Relaxed structures from a DFT study of the fcc Rh(111) / CsCl-type IrAl(110) junction

They can include metastable forms and reference structures, such as a clean host or a free molecule. Learned potentials proposed many of the starting structures, and made any amorphous part.

The stack (25 Al, 25 Ir and 50 Rh atoms), relaxed in r2SCAN under constraints:
100
Lattice="5.2801 0 0 -1.5361 11.9294 0 0 0 33" pbc="T T F"
Rh 0.017 1.702 6.5
Rh 2.657 1.702 6.5
Rh 1.293 4.088 6.5
Rh 3.933 4.088 6.5
Rh -0.07 6.474 6.5
Rh 2.57 6.474 6.5
Rh 1.207 8.86 6.5
Rh 3.847 8.86 6.5
Rh -0.156 11.246 6.5
Rh 2.484 11.246 6.5
Rh 1.342 0.885 8.69
Rh 3.982 0.885 8.69
Rh -0.021 3.271 8.69
Rh 2.619 3.271 8.69
Rh 1.256 5.657 8.69
Rh 3.896 5.657 8.69
Rh -0.108 8.042 8.69
Rh 2.532 8.042 8.69
Rh 1.169 10.428 8.69
Rh 3.809 10.428 8.69
Rh 2.652 0.074 10.847
Rh 1.226 7.212 10.836
Rh 3.87 7.211 10.844
Rh -0.145 9.609 10.834
Rh 2.493 9.609 10.835
Rh 0.013 0.076 10.86
Rh 1.297 2.456 10.882
Rh 3.93 2.453 10.865
Rh -0.059 4.826 10.859
Rh 2.587 4.827 10.874
Rh -0.086 6.402 13.049
Rh 2.548 6.395 13.029
Rh 1.187 8.791 13.011
Rh 3.818 8.776 12.993
Rh -0.203 11.174 13.016
Rh 2.44 11.176 13.028
Rh -0.018 1.629 13.083
Rh 2.622 1.644 13.081
Rh 1.274 4.015 13.096
Rh 3.912 4.021 13.097
Rh 3.949 0.784 15.237
Rh -0.049 3.197 15.23
Rh 1.256 5.648 15.224
Rh -0.114 8.049 15.188
Rh 2.517 8.008 15.191
Rh 3.762 10.338 15.19
Rh 1.141 10.376 15.188
Rh 1.305 0.77 15.301
Rh 3.879 5.684 15.309
Rh 2.579 3.229 15.462
Al 0.015 6.774 17.361
Al 1.819 9.186 17.374
Al 3.62 11.599 17.376
Al 1.617 2.019 17.453
Al 3.539 4.427 17.45
Ir 2.661 6.764 17.541
Ir -0.817 9.19 17.526
Ir 0.973 11.617 17.53
Ir 4.259 2.061 17.557
Ir 0.888 4.388 17.558
Ir 0.766 0.837 19.631
Al 3.411 0.831 19.599
Al -0.06 3.222 19.609
Al 1.751 5.613 19.599
Ir 4.397 5.607 19.631
Ir 0.913 7.989 19.602
Al 3.554 7.998 19.556
Al 0.081 10.377 19.555
Ir 2.718 10.384 19.602
Ir 2.58 3.223 19.66
Al 1.675 2.026 21.732
Ir 4.318 2.025 21.728
Ir 0.846 4.418 21.728
Al 3.49 4.418 21.731
Al 0.018 6.808 21.719
Ir 2.658 6.804 21.715
Ir -0.825 9.187 21.708
Al 1.815 9.186 21.704
Ir 0.972 11.569 21.715
Al 3.611 11.565 21.72
Ir 0.778 0.836 23.83
Al 3.418 0.836 23.83
Al -0.057 3.221 23.83
Ir 2.583 3.221 23.83
Al 1.748 5.607 23.83
Ir 4.388 5.607 23.83
Ir 0.913 7.993 23.83
Al 3.553 7.993 23.83
Al 0.077 10.379 23.83
Ir 2.718 10.379 23.83
Al 1.681 2.029 25.951
Ir 4.321 2.029 25.951
Ir 0.846 4.414 25.951
Al 3.486 4.414 25.951
Al 0.01 6.8 25.951
Ir 2.65 6.8 25.951
Ir -0.825 9.186 25.951
Al 1.815 9.186 25.951
Ir 0.98 11.572 25.951
Al 3.62 11.572 25.951

The stack (25 Al, 25 Ir and 50 Rh atoms), relaxed in r2SCAN under constraints:
100
Lattice="5.2801 0 0 -1.5361 11.9294 0 0 0 33" pbc="T T F"
Rh 0.017 1.702 6.5
Rh 2.657 1.702 6.5
Rh 1.293 4.088 6.5
Rh 3.933 4.088 6.5
Rh -0.07 6.474 6.5
Rh 2.57 6.474 6.5
Rh 1.207 8.86 6.5
Rh 3.847 8.86 6.5
Rh -0.156 11.246 6.5
Rh 2.484 11.246 6.5
Rh 1.342 0.885 8.69
Rh 3.982 0.885 8.69
Rh -0.021 3.271 8.69
Rh 2.619 3.271 8.69
Rh 1.256 5.657 8.69
Rh 3.896 5.657 8.69
Rh -0.108 8.042 8.69
Rh 2.532 8.042 8.69
Rh 1.169 10.428 8.69
Rh 3.809 10.428 8.69
Rh 0.032 0.062 10.848
Rh 3.948 2.443 10.832
Rh 1.309 2.457 10.83
Rh -0.061 4.842 10.827
Rh 2.579 4.857 10.834
Rh 1.214 7.232 10.845
Rh 2.673 0.051 10.86
Rh 3.854 7.24 10.861
Rh -0.144 9.609 10.88
Rh 2.495 9.609 10.857
Rh 0.018 1.626 13.017
Rh 2.652 1.63 13.01
Rh 1.257 4.017 13.009
Rh 3.901 4.029 12.989
Rh -0.116 6.407 13.032
Rh 2.527 6.409 13.053
Rh 1.171 8.786 13.098
Rh 3.819 8.783 13.102
Rh -0.165 11.151 13.083
Rh 2.476 11.172 13.075
Rh 0.034 0.084 15.247
Rh 1.301 2.416 15.191
Rh 3.968 2.45 15.19
Rh 2.554 4.745 15.205
Rh -0.078 4.778 15.206
Rh 1.185 7.145 15.234
Rh 2.504 9.611 15.24
Rh 2.684 0.097 15.298
Rh 3.843 7.115 15.349
Rh -0.121 9.572 15.481
Al 4.157 1.198 17.378
Al 0.689 3.616 17.374
Al 2.48 6.022 17.368
Ir 1.525 1.183 17.531
Ir 3.32 3.61 17.528
Ir -0.162 6.035 17.545
Al -1.037 8.37 17.468
Al 0.884 10.778 17.453
Ir 1.614 8.405 17.558
Ir 3.52 10.733 17.561
Al 0.626 0.036 19.6
Ir 3.269 0.03 19.632
Ir -0.217 2.413 19.603
Al 2.421 2.419 19.556
Ir 1.588 4.807 19.606
Al 4.228 4.797 19.562
Al 0.751 7.183 19.606
Ir 3.385 7.187 19.638
Al 2.561 9.574 19.613
Ir -0.077 9.572 19.664
Ir 1.529 1.227 21.717
Al 4.17 1.231 21.722
Al 0.686 3.608 21.708
Ir 3.326 3.608 21.711
Ir -0.156 5.991 21.719
Al 2.483 5.986 21.725
Al -0.987 8.377 21.736
Ir 1.656 8.377 21.732
Al 0.827 10.77 21.735
Ir 3.464 10.77 21.73
Al 0.619 0.03 23.834
Ir 3.26 0.03 23.834
Ir -0.216 2.416 23.834
Al 2.424 2.416 23.834
Ir 1.589 4.801 23.834
Al 4.229 4.801 23.834
Al 0.754 7.187 23.834
Ir 3.394 7.187 23.834
Ir -0.081 9.573 23.834
Al 2.559 9.573 23.834
Ir 1.522 1.223 25.955
Al 4.162 1.223 25.955
Al 0.687 3.609 25.955
Ir 3.327 3.609 25.955
Ir -0.149 5.994 25.955
Al 2.491 5.994 25.955
Al -0.984 8.38 25.955
Ir 1.656 8.38 25.955
Al 0.821 10.766 25.955
Ir 3.461 10.766 25.955

One of the parted halves (50 Rh atoms), relaxed in r2SCAN with the first 20 atoms held:
50
Lattice="5.2801 0 0 -1.5361 11.9294 0 0 0 33" pbc="T T F"
Rh 0.017 1.702 6.5
Rh 2.657 1.702 6.5
Rh 1.293 4.088 6.5
Rh 3.933 4.088 6.5
Rh -0.07 6.474 6.5
Rh 2.57 6.474 6.5
Rh 1.207 8.86 6.5
Rh 3.847 8.86 6.5
Rh -0.156 11.246 6.5
Rh 2.484 11.246 6.5
Rh 1.342 0.885 8.69
Rh 3.982 0.885 8.69
Rh -0.021 3.271 8.69
Rh 2.619 3.271 8.69
Rh 1.256 5.657 8.69
Rh 3.896 5.657 8.69
Rh -0.108 8.042 8.69
Rh 2.532 8.042 8.69
Rh 1.169 10.428 8.69
Rh 3.809 10.428 8.69
Rh 0.026 0.066 10.869
Rh 2.666 0.066 10.869
Rh 1.303 2.452 10.869
Rh 3.943 2.452 10.869
Rh -0.06 4.838 10.869
Rh 2.58 4.838 10.869
Rh 1.216 7.224 10.869
Rh 3.857 7.224 10.869
Rh -0.147 9.609 10.869
Rh 2.493 9.609 10.869
Rh -0.012 1.634 13.054
Rh 2.628 1.634 13.054
Rh 1.265 4.02 13.054
Rh 3.905 4.02 13.054
Rh -0.098 6.406 13.054
Rh 2.542 6.405 13.054
Rh 1.178 8.791 13.054
Rh 3.819 8.792 13.054
Rh -0.185 11.177 13.054
Rh 2.455 11.177 13.054
Rh 1.312 0.816 15.199
Rh 3.952 0.816 15.199
Rh -0.051 3.202 15.199
Rh 2.589 3.202 15.199
Rh 1.226 5.588 15.199
Rh 3.866 5.588 15.199
Rh -0.137 7.974 15.199
Rh 2.503 7.974 15.199
Rh 1.14 10.36 15.2
Rh 3.78 10.36 15.199

One of the parted halves (50 Rh atoms, net moment 9.6 μB), relaxed in r2SCAN with the first 20 atoms held:
50
Lattice="5.2801 0 0 -1.5361 11.9294 0 0 0 33" pbc="T T F"
Rh 0.017 1.702 6.5
Rh 2.657 1.702 6.5
Rh 1.293 4.088 6.5
Rh 3.933 4.088 6.5
Rh -0.07 6.474 6.5
Rh 2.57 6.474 6.5
Rh 1.207 8.86 6.5
Rh 3.847 8.86 6.5
Rh -0.156 11.246 6.5
Rh 2.484 11.246 6.5
Rh 1.342 0.885 8.69
Rh 3.982 0.885 8.69
Rh -0.021 3.271 8.69
Rh 2.619 3.271 8.69
Rh 1.256 5.657 8.69
Rh 3.896 5.657 8.69
Rh -0.108 8.042 8.69
Rh 2.532 8.042 8.69
Rh 1.169 10.428 8.69
Rh 3.809 10.428 8.69
Rh 0.026 0.067 10.87
Rh 2.666 0.067 10.87
Rh 1.303 2.453 10.87
Rh 3.943 2.453 10.87
Rh -0.06 4.839 10.87
Rh 2.58 4.839 10.87
Rh 1.217 7.225 10.87
Rh 3.857 7.225 10.87
Rh -0.146 9.611 10.87
Rh 2.494 9.611 10.87
Rh -0.012 1.635 13.054
Rh 2.629 1.635 13.053
Rh 1.265 4.02 13.053
Rh 3.905 4.021 13.053
Rh -0.097 6.406 13.053
Rh 2.543 6.407 13.053
Rh 1.179 8.792 13.053
Rh 3.819 8.793 13.053
Rh -0.184 11.178 13.053
Rh 2.455 11.178 13.053
Rh 1.314 0.814 15.201
Rh 3.954 0.813 15.201
Rh -0.049 3.2 15.201
Rh 2.591 3.199 15.201
Rh 1.228 5.586 15.201
Rh 3.868 5.585 15.201
Rh -0.136 7.971 15.201
Rh 2.504 7.971 15.201
Rh 1.141 10.357 15.201
Rh 3.781 10.357 15.201

One of the parted halves (25 Al and 25 Ir atoms), relaxed in r2SCAN with the first 20 atoms held:
50
Lattice="5.2801 0 0 -1.5361 11.9294 0 0 0 33" pbc="T T F"
Ir 0.778 0.836 23.83
Al 3.418 0.836 23.83
Al -0.057 3.221 23.83
Ir 2.583 3.221 23.83
Al 1.748 5.607 23.83
Ir 4.388 5.607 23.83
Ir 0.913 7.993 23.83
Al 3.553 7.993 23.83
Al 0.077 10.379 23.83
Ir 2.718 10.379 23.83
Al 1.681 2.029 25.951
Ir 4.321 2.029 25.951
Ir 0.846 4.414 25.951
Al 3.486 4.414 25.951
Al 0.01 6.8 25.951
Ir 2.65 6.8 25.951
Ir -0.825 9.186 25.951
Al 1.815 9.186 25.951
Ir 0.98 11.572 25.951
Al 3.62 11.572 25.951
Al 1.678 2.031 17.344
Al 3.48 4.417 17.342
Al 0.004 6.803 17.344
Al 1.813 9.189 17.343
Al 3.614 11.575 17.343
Ir 4.318 2.032 17.575
Ir 0.841 4.417 17.575
Ir 2.645 6.802 17.575
Ir -0.827 9.19 17.575
Ir 0.975 11.573 17.576
Al 3.415 0.838 19.562
Al -0.06 3.223 19.563
Ir 2.58 3.224 19.65
Al 1.744 5.609 19.562
Ir 4.384 5.609 19.65
Ir 0.91 7.995 19.65
Al 3.549 7.995 19.561
Al 0.075 10.381 19.563
Ir 2.715 10.381 19.65
Ir 0.775 0.838 19.65
Al 1.679 2.029 21.718
Ir 4.319 2.03 21.723
Ir 0.844 4.415 21.723
Al 3.484 4.416 21.718
Al 0.009 6.801 21.718
Ir 2.649 6.801 21.723
Ir -0.827 9.187 21.723
Al 1.814 9.187 21.718
Ir 0.979 11.573 21.723
Al 3.618 11.573 21.718
